Relaxed structures from a DFT study of the aqueous equilibrium [CeCl2(H2O)7]⁺ ⇌ [CeCl2(OH)(H2O)5] + H2O + H⁺

They can include metastable forms and fragments. Learned potentials proposed many of the starting structures.

A dissolved species (1 Ce, 2 Cl, 12 H and 6 O atoms, charge +1, doublet), relaxed in B3LYP-D4 in a continuum of water:
21
pbc="F F F"
Ce -0.176 -0.172 -0.191
Cl -1.565 2.172 -1.08
Cl 0.226 -2.904 -0.707
O 2.361 -0.337 -0.709
O -1.769 0.445 1.773
O 0.035 -0.067 -2.754
O -2.496 -1.033 -0.912
O 1.036 1.86 0.871
O 0.756 -1.135 2.018
H 2.753 -1.221 -0.628
H -2.496 -1.812 -1.492
H 0.49 2.663 0.9
H -1.366 0.491 2.654
H 0.924 -0.225 -3.111
H 1.196 -0.516 2.624
H 1.358 1.732 1.778
H -3.055 -0.375 -1.356
H 2.914 0.243 -0.162
H -0.241 0.796 -3.105
H 1.36 -1.889 1.929
H -2.243 1.286 1.66

A dissolved species (1 Ce, 2 Cl, 10 H and 5 O atoms, charge +1, doublet), relaxed in B3LYP-D4 in a continuum of water:
18
pbc="F F F"
Ce 0.116 0.799 0.276
Cl -0.168 1.613 2.893
Cl 0.929 3.317 -0.539
O -1.748 1.518 -1.33
O 2.634 0.54 0.041
O 0.845 -1.334 1.574
O -2.105 -0.413 0.836
O 0.316 -0.995 -1.548
H -1.517 2.045 -2.111
H -2.375 0.845 -1.641
H 3.108 1.025 -0.654
H 3 -0.359 0.037
H 0.492 -2.169 1.226
H 0.65 -1.348 2.524
H -2.514 -0.891 0.096
H -2.039 -1.063 1.554
H -0.513 -1.374 -1.882
H 0.888 -1.755 -1.355

A dissolved species (1 Ce, 2 Cl, 14 H and 7 O atoms, charge +1, doublet), relaxed in B3LYP-D4 in a continuum of water:
24
pbc="F F F"
Ce 0.037 0.015 0.038
Cl 2.076 -1.528 -1.547
Cl -0.367 0.041 2.926
O -2.372 -0.803 0.662
O 0.284 -2.433 0.869
O -1.004 -1.144 -2.031
O 2.401 0.176 1.106
O -1.765 1.628 -0.95
O 0.296 2.443 0.996
O 1.205 1.497 -1.739
H -2.376 -0.847 1.634
H -2.589 -1.7 0.363
H 0.407 -2.503 1.83
H 1.085 -2.809 0.466
H -1.801 -1.681 -1.898
H -0.328 -1.751 -2.381
H 2.978 -0.5 0.712
H 2.425 0.023 2.065
H -2.653 1.303 -0.728
H -1.697 2.495 -0.518
H 0.262 2.353 1.964
H 1.156 2.85 0.803
H 1.736 0.908 -2.303
H 0.605 1.968 -2.339

A dissolved species (1 Ce, 2 Cl, 12 H and 6 O atoms, charge +1, doublet), relaxed in B3LYP-D4 in a continuum of water:
21
pbc="F F F"
Ce 0.015 -0.036 0.192
Cl -2.492 -1.401 0.061
Cl 2.478 0.025 1.549
O 1.786 -0.231 -1.689
O 0.836 2.409 -0.082
O 0.556 -2.54 -0.045
O -1.769 1.605 1.116
O -0.507 -0.829 2.59
O -1.066 0.787 -2.009
H -1.852 0.291 -2.289
H -0.113 -3.147 0.31
H 0.518 2.872 -0.873
H 2.691 -0.34 -1.356
H -1.782 2.485 0.707
H 0.23 -1.245 3.067
H 1.411 -2.878 0.268
H -0.48 0.807 -2.783
H 1.799 2.531 -0.079
H -1.246 -1.457 2.645
H 1.655 -0.961 -2.316
H -2.67 1.256 1.015

A dissolved species (1 Ce, 2 Cl, 10 H and 5 O atoms, charge +1, doublet), relaxed in B3LYP-D4 in a continuum of water:
18
pbc="F F F"
Ce 0.433 0.357 0.529
Cl -0.129 0.873 3.178
Cl 2.935 1.542 0.788
O 0.243 2.54 -0.783
O -0.222 -0.406 -1.839
O -2.053 1.013 0.363
O 2.027 -1.649 0.482
O -0.879 -1.843 0.911
H -0.495 2.648 -1.404
H -1.826 -1.713 1.084
H 2.929 -1.523 0.148
H 0.243 0.009 -2.583
H -2.527 0.683 -0.417
H 1.029 2.88 -1.239
H -0.2 -1.36 -2.018
H 1.702 -2.463 0.066
H -0.568 -2.431 1.618
H -2.642 0.844 1.116

A dissolved species (1 Ce, 2 Cl, 8 H and 4 O atoms, charge +1, doublet), relaxed in B3LYP-D4 in a continuum of water:
15
pbc="F F F"
Ce -0.175 -0.693 -0.661
Cl 0.991 -2.18 -2.656
Cl -2.544 -2.073 -0.52
O -0.647 1.34 -2.073
O -1.434 0.762 1.022
O 1.727 0.826 0.092
O 0.843 -1.813 1.379
H -0.155 1.46 -2.902
H -2.153 0.397 1.562
H 1.642 1.789 0
H 0.815 -1.301 2.205
H 2.14 0.679 0.958
H -0.89 1.287 1.631
H -0.659 2.212 -1.645
H 0.498 -2.692 1.607

A dissolved species (1 Ce, 2 Cl, 12 H and 6 O atoms, charge +1, doublet), relaxed in B3LYP-D4 in a continuum of water:
21
pbc="F F F"
Ce -0.172 -0.165 -0.181
Cl -1.53 2.196 -1.08
Cl 0.215 -2.9 -0.695
O 2.363 -0.323 -0.707
O -1.767 0.453 1.78
O 0.04 -0.076 -2.744
O -2.498 -1.006 -0.906
O 1.023 1.871 0.894
O 0.782 -1.117 2.019
H 2.681 -1.229 -0.851
H -2.501 -1.788 -1.482
H 0.466 2.666 0.859
H -1.349 0.521 2.654
H 0.924 -0.258 -3.102
H 1.259 -0.502 2.599
H 1.273 1.769 1.826
H -3.048 -0.346 -1.359
H 2.934 0.042 -0.012
H -0.21 0.795 -3.094
H 1.364 -1.888 1.921
H -2.25 1.287 1.66

A dissolved species (1 Ce, 2 Cl, 9 H and 5 O atoms, doublet), relaxed in B3LYP-D4 in a continuum of water:
17
pbc="F F F"
Ce 0.369 -0.536 -0.012
Cl -1.315 -0.875 2.345
Cl 0.843 -1.263 -2.723
O 1.567 1.471 -1.147
O -1.32 -2.467 -0.448
O 2.002 -1.737 0.79
O 0.829 1.364 1.742
O -1.699 0.996 -0.618
H 2.691 -2.275 1.196
H -2.057 -2.439 0.184
H 0.662 2.272 1.439
H 1.522 1.435 -2.117
H -2.364 1.115 0.079
H -1.468 1.894 -0.904
H -1.727 -2.517 -1.328
H 0.156 1.191 2.424
H 1.308 2.373 -0.902

A dissolved species (1 Ce, 2 Cl, 5 H and 3 O atoms, doublet), relaxed in B3LYP-D4 in a continuum of water:
11
pbc="F F F"
Ce 0.599 0.552 -0.389
Cl 2.205 2.151 1.226
Cl 0.891 2.107 -2.678
O -1.376 -0.856 -1.238
O -0.926 0.593 1.685
O 2.02 -1.074 -0.723
H -2.285 -0.541 -1.106
H 2.38 -1.725 -0.104
H -1.553 -0.143 1.78
H -0.56 0.739 2.572
H -1.394 -1.803 -1.024

A dissolved species (1 Ce, 2 Cl, 9 H and 5 O atoms, doublet), relaxed in B3LYP-D4 in a continuum of water:
17
pbc="F F F"
Ce 0.368 -0.12 0.246
Cl 1.04 2.245 -1.195
Cl -0.731 -2.721 0.653
O -1.278 -0.355 -1.81
O -1.987 0.176 1.41
O 0.448 1.853 1.987
O 1.611 -1.25 -1.746
O 2.281 -0.701 1.213
H -1.766 0.45 -2.047
H 2.925 -1.405 1.057
H -2.54 0.916 1.11
H -0.408 2 2.423
H 1.322 -0.985 -2.634
H 0.625 2.672 1.494
H 2.572 -1.117 -1.738
H -2.529 -0.62 1.282
H -1.956 -1.041 -1.705

A dissolved species (1 Ce, 2 Cl, 7 H and 4 O atoms, doublet), relaxed in B3LYP-D4 in a continuum of water:
14
pbc="F F F"
Ce -0.508 0.673 -0.578
Cl 0.513 3.237 -1.153
Cl -3.213 0.732 0.167
O -0.287 -1.814 0.08
O 2.039 0.234 -0.288
O -0.212 0.769 2.032
O -0.727 -0.069 -2.608
H -0.555 -2.048 0.984
H -0.814 -0.516 -3.457
H 2.592 0.956 0.051
H -0.94 0.485 2.608
H 2.261 -0.538 0.257
H -0.733 -2.456 -0.496
H 0.584 0.355 2.401

A dissolved species (1 Ce, 2 Cl, 9 H and 5 O atoms, doublet), relaxed in B3LYP-D4 in a continuum of water:
17
pbc="F F F"
Ce 0.329 -0.281 -0.163
Cl -0.581 0.135 -2.863
Cl 2.269 0.428 1.825
O 1.175 -2.25 -0.56
O -0.551 -1.06 2.185
O 2.138 1.115 -1.386
O -0.901 1.986 0.446
O -2.17 -1.036 -0.34
H -2.369 -1.927 -0.012
H -1.275 2.479 -0.302
H 1.544 -3.122 -0.736
H 0.089 -0.711 2.83
H 1.834 1.6 -2.17
H -1.41 -0.695 2.452
H -2.395 -1.05 -1.286
H 2.637 1.753 -0.85
H -0.365 2.635 0.931

A dissolved species (1 Ce, 2 Cl, 7 H and 4 O atoms, doublet), relaxed in B3LYP-D4 in a continuum of water:
14
pbc="F F F"
Ce 0.407 0.321 -0.731
Cl 3.019 1.305 -0.616
Cl -0.695 2.681 -1.713
O -1.77 -0.976 -0.212
O 0.496 -0.808 -2.592
O -0.515 1.343 1.523
O 1.333 -1.311 1.079
H -2.291 -1.307 -0.961
H 0.444 -1.304 -3.417
H 1.959 -0.971 1.738
H -0.578 2.307 1.605
H 0.656 -1.783 1.591
H -2.408 -0.544 0.378
H -0.058 1.047 2.327

A dissolved species (1 Ce, 2 Cl, 9 H and 5 O atoms, doublet), relaxed in B3LYP-D4 in a continuum of water:
17
pbc="F F F"
Ce 0.268 -0.312 -0.08
Cl -0.89 0.269 -2.66
Cl 2.126 0.797 1.775
O 1.263 -2.197 -0.528
O -0.527 -0.99 2.307
O 2.056 0.967 -1.485
O -0.73 2.122 0.237
O -2.169 -1.275 -0.175
H -2.282 -2.192 0.12
H -0.993 2.556 -0.591
H 1.755 -2.984 -0.788
H -0.033 -0.496 2.982
H 1.676 1.45 -2.237
H -1.465 -0.839 2.507
H -2.444 -1.264 -1.108
H 2.557 1.622 -0.972
H -0.169 2.767 0.696

A dissolved species (1 Ce, 2 Cl, 11 H and 6 O atoms, doublet), relaxed in B3LYP-D4 in a continuum of water:
20
pbc="F F F"
Ce 0.235 -0.342 -0.073
Cl -0.446 -0.863 2.823
Cl -0.289 -1.279 -2.708
O 2.167 0.948 -1.345
O -0.701 -2.778 0.287
O 2.173 -1.369 0.398
O -0.752 1.783 -1.353
O 0.723 1.735 1.445
O -2.376 -0.114 0.453
H -0.146 2.541 -1.372
H 2.213 -2.092 1.04
H -0.974 -2.798 1.221
H 0.263 2.552 1.196
H 2.061 1.064 -2.303
H -2.367 -0.245 1.419
H -2.71 0.787 0.317
H -0.897 1.559 -2.287
H -1.501 -2.988 -0.221
H 0.345 1.474 2.305
H 2.979 0.426 -1.242

A dissolved species (1 Ce, 2 Cl, 7 H and 4 O atoms, doublet), relaxed in B3LYP-D4 in a continuum of water:
14
pbc="F F F"
Ce 0.228 0.232 0.321
Cl -2.579 0.357 0.225
Cl 2.841 0.68 -0.643
O 0.467 1.04 2.323
O -0.207 -1.451 -1.677
O -0.176 2.45 -0.949
O 0.303 -2.099 1.373
H 0.546 1.304 3.247
H -0.168 -2.818 0.921
H -1.069 2.607 -1.296
H -1.095 -1.441 -2.067
H 0.431 2.712 -1.66
H 0.402 -1.387 -2.431
H 0.076 -2.186 2.312

A dissolved species with 12 outer waters (1 Ce, 2 Cl, 35 H and 18 O atoms, doublet), relaxed in B3LYP-D4 in a continuum of water:
56
pbc="F F F"
Ce 0.817 -1.764 0.314
Cl 0.558 -2.068 3.337
Cl -0.118 -2.302 -2.442
O 2.204 -0.189 -1.167
O -1.137 -3.363 0.598
O 2.347 -3.307 0.356
O 0.222 1.739 -1.117
O 1.657 0.34 1.756
O -1.209 -0.068 0.34
H 0.983 1.11 -1.155
H 2.964 -4.042 0.444
H -1.639 -3.339 1.453
H 0.926 0.974 1.669
H 2.347 -0.419 -2.122
H -1.319 0.195 1.291
H -0.794 0.703 -0.12
H -0.267 1.575 -1.953
H -1.832 -3.37 -0.105
H 1.54 -0.042 2.647
H 3.054 0.228 -0.864
O 4.505 1.036 -0.432
H 4.174 1.711 0.213
H 4.853 1.545 -1.18
O -2.424 -3.174 3.005
H -2.994 -2.374 2.887
H -1.596 -2.827 3.392
O -1.442 0.497 2.986
H -0.981 1.37 3.082
H -0.815 -0.185 3.299
O 2.447 -0.877 -3.783
H 1.704 -1.503 -3.685
H 2.055 -0.112 -4.27
O -3.879 -0.852 2.593
H -3.964 -0.823 1.615
H -3.124 -0.256 2.783
O 3.373 2.582 1.514
H 2.934 1.758 1.808
H 2.615 3.103 1.166
O -3.751 -0.791 -0.23
H -2.826 -0.443 -0.133
H -4.244 -0.105 -0.705
O 0.922 3.652 0.678
H 0.772 4.558 0.371
H 0.617 3.062 -0.056
O -3.035 -3.18 -1.406
H -3.396 -2.323 -1.074
H -2.328 -2.919 -2.025
O -0.169 2.907 3.11
H 0.175 3.21 2.235
H -0.756 3.617 3.411
O 1.158 1.241 -5.014
H 1.515 2.099 -4.738
H 0.335 1.125 -4.484
O -0.983 0.654 -3.368
H -0.832 -0.279 -3.1
H -1.917 0.707 -3.623

A dissolved species with 12 outer waters (1 Ce, 2 Cl, 35 H and 18 O atoms, doublet), relaxed in B3LYP-D4 in a continuum of water:
56
pbc="F F F"
Ce 0.039 -0.396 0.531
Cl -1.056 -0.703 3.339
Cl -0.293 -1.19 -2.38
O 2.247 0.678 -0.459
O -0.73 -2.823 0.499
O 1.79 -1.603 1.44
O -0.715 1.842 -0.622
O 0.657 1.598 2.118
O -2.621 -0.35 0.619
H -0.251 2.661 -0.332
H 1.576 -2.309 2.066
H -0.563 -3.29 1.349
H 0.488 2.493 1.737
H 2.498 0.277 -1.325
H -2.82 -0.635 1.527
H -3.003 0.564 0.52
H -0.865 1.902 -1.598
H -1.549 -3.214 0.11
H 0.081 1.501 2.895
H 2.964 0.396 0.156
O 3.396 2.167 2.678
H 2.432 1.993 2.646
H 3.775 1.322 2.35
O 0.55 3.882 0.639
H 0.292 4.802 0.8
H 1.523 3.874 0.432
O -4.049 1.192 -2.575
H -4.825 1.295 -3.146
H -3.972 0.225 -2.387
O 3.134 3.326 0.131
H 3.359 3.042 1.048
H 2.853 2.481 -0.283
O 3.047 -2.826 -0.698
H 3.065 -2.154 -1.402
H 2.576 -2.389 0.056
O -3.412 2.149 -0.01
H -3.787 1.927 -0.89
H -2.45 2.241 -0.192
O -1.377 1.685 -3.266
H -2.346 1.578 -3.131
H -1.035 0.768 -3.254
O 2.785 -0.743 -2.741
H 1.842 -0.906 -2.953
H 3.187 -0.397 -3.552
O -2.952 -3.939 -0.694
H -3.29 -3.133 -1.145
H -3.65 -4.188 -0.07
O -3.436 -1.398 -1.777
H -2.54 -1.402 -2.173
H -3.258 -1.075 -0.861
O -0.121 -3.698 3.051
H -0.683 -4.354 3.49
H -0.449 -2.826 3.366
O 3.992 -0.25 1.498
H 3.203 -0.877 1.591
H 4.75 -0.791 1.235

A dissolved species with 12 outer waters (1 Ce, 2 Cl, 37 H and 19 O atoms, doublet), relaxed in B3LYP-D4 in a continuum of water:
59
pbc="F F F"
Ce 0.888 -0.427 -0.725
Cl -0.23 -0.373 -3.528
Cl 3.045 0.213 1.206
O 2.965 -0.507 -2.248
O 1.638 -2.928 -1.212
O 1.031 1.826 -1.294
O 0.717 -1.891 1.6
O -0.384 0.856 1.029
O -1.439 2.469 -2.078
O -1.434 -1.676 -0.546
H 3.266 0.414 -2.45
H 3.699 -0.979 -1.81
H 1.562 -3.106 -2.183
H 1.016 -3.541 -0.766
H 1.07 2.467 -0.557
H 1.6 -1.917 2.002
H 0.481 -2.815 1.365
H -0.634 0.352 1.824
H -1.223 1.275 0.726
H -0.496 2.239 -1.812
H -1.665 1.771 -2.714
H -2.09 -1.291 0.086
H -1.946 -1.865 -1.37
O -2.235 3.592 2.469
H -1.724 2.974 3.043
H -1.698 4.397 2.425
O -1.328 -0.796 3.189
H -2.101 -0.836 2.583
H -0.628 -1.338 2.761
O -3.243 -0.538 1.172
H -4.169 -0.816 1.106
H -3.209 0.396 0.852
O 4.263 -2.333 -0.432
H 4.07 -1.646 0.235
H 3.376 -2.697 -0.647
O 0.904 3.917 0.768
H 1.163 3.447 1.599
H -0.064 3.938 0.799
O -0.37 -4.041 0.31
H -0.968 -3.319 0.001
H -0.92 -4.817 0.489
O 1.355 -3.097 -3.924
H 0.752 -3.79 -4.235
H 0.826 -2.269 -3.958
O 1.683 2.508 3.015
H 0.839 2.198 3.416
H 2.05 1.73 2.547
O -2.681 -2.198 -2.935
H -2.02 -1.6 -3.351
H -3.532 -1.746 -3.048
O -0.812 1.784 4.069
H -1.011 0.842 3.853
H -0.928 1.866 5.028
O 3.251 2.158 -2.64
H 2.36 2.119 -2.16
H 3.048 2.427 -3.548
O -2.77 2.013 0.271
H -2.608 2.73 0.927
H -2.363 2.276 -0.594

A dissolved species with 12 outer waters (1 Ce, 2 Cl, 37 H and 19 O atoms, doublet), relaxed in B3LYP-D4 in a continuum of water:
59
pbc="F F F"
Ce -0.046 0.579 0.042
Cl -0.762 0.467 -2.883
Cl 2.004 0.516 2.177
O 2.197 1.088 -1.327
O 0.883 -1.737 -0.842
O -0.103 2.82 -0.372
O -0.583 -1.421 1.818
O -1.294 1.636 2.076
O -2.521 3.754 -0.998
O -2.434 -0.246 -0.306
H 2.109 1.986 -1.683
H 3.053 1.078 -0.82
H 1.457 -1.636 -1.637
H 1.508 -2.046 -0.143
H 0.106 3.356 0.412
H 0.236 -1.557 2.321
H -0.738 -2.272 1.326
H -1.627 0.991 2.737
H -2.1 2.144 1.803
H -1.599 3.396 -0.814
H -2.866 3.22 -1.747
H -3.17 -0.073 0.343
H -2.798 -0.101 -1.192
O 2.778 -2.413 1.073
H 3.522 -2.269 0.442
H 2.671 -1.567 1.554
O -4.342 0.291 1.526
H -3.83 0.005 2.313
H -4.213 1.265 1.492
O 1.026 -1.092 -5.007
H 0.624 -1.949 -5.218
H 0.368 -0.644 -4.43
O 4.444 0.789 0.136
H 4.627 -0.128 -0.169
H 3.9 0.681 0.942
O -3.566 2.943 1.296
H -3.852 3.708 1.816
H -3.256 3.299 0.41
O 1.366 -4.724 1.622
H 1.95 -3.95 1.448
H 1.823 -5.481 1.228
O -3.404 2.167 -3.147
H -4.146 1.596 -2.894
H -2.619 1.575 -3.141
O 2.725 -1.154 -2.82
H 2.25 -1.212 -3.68
H 2.563 -0.241 -2.489
O -2.482 -0.458 3.47
H -1.821 -0.995 2.968
H -2.45 -0.761 4.389
O 4.599 -1.8 -0.904
H 5.389 -2.295 -1.167
H 4.045 -1.708 -1.712
O -0.821 -3.659 0.297
H -0.353 -3.142 -0.39
H -0.095 -4.167 0.732
O 0.283 3.889 2.533
H -0.253 3.066 2.507
H -0.363 4.595 2.686
